Relaxed structures: Im-3m Na(110) on Pnma Np(010)

8 cells of Na(110) on 3 of Np(010), with [001] along [101]; the film is strained by −1.7% and −4.3% in the plane and +2.4% along its normal. The learned potential PET-MAD placed the film on the substrate, for up to three pairs of terminations. DFT then relaxed up to 6 Å on each side of the interface, with the rest of the substrate held and the rest of the film rigid, and the same atoms of each slab alone.

The strained slab of Im-3m Na(110) alone (Na32), relaxed in r2SCAN+rVV10:
32
Lattice="4.7465 6.5384 0 -9.493 6.5384 0 0 0 22.4" pbc="T T F"
Na 0.688 1.347 6.652
Na -4.058 4.616 6.652
Na -0.499 4.617 6.652
Na 3.061 4.617 6.652
Na -5.245 7.886 6.652
Na -1.685 7.886 6.652
Na 1.875 7.886 6.652
Na -2.872 11.155 6.652
Na -1.688 2.98 9.688
Na 1.872 2.98 9.688
Na -6.435 6.249 9.688
Na -2.875 6.249 9.688
Na 0.685 6.249 9.688
Na 4.245 6.249 9.688
Na -4.061 9.518 9.688
Na -0.502 9.518 9.688
Na 0.687 1.341 12.694
Na -4.059 4.611 12.694
Na -0.499 4.611 12.694
Na 3.061 4.611 12.694
Na -5.246 7.88 12.694
Na -1.686 7.88 12.694
Na 1.874 7.88 12.694
Na -2.872 11.149 12.694
Na -1.682 2.981 15.648
Na 1.878 2.981 15.648
Na -6.429 6.25 15.648
Na -2.869 6.25 15.648
Na 0.691 6.25 15.648
Na 4.251 6.25 15.648
Na -4.055 9.52 15.648
Na -0.496 9.52 15.648
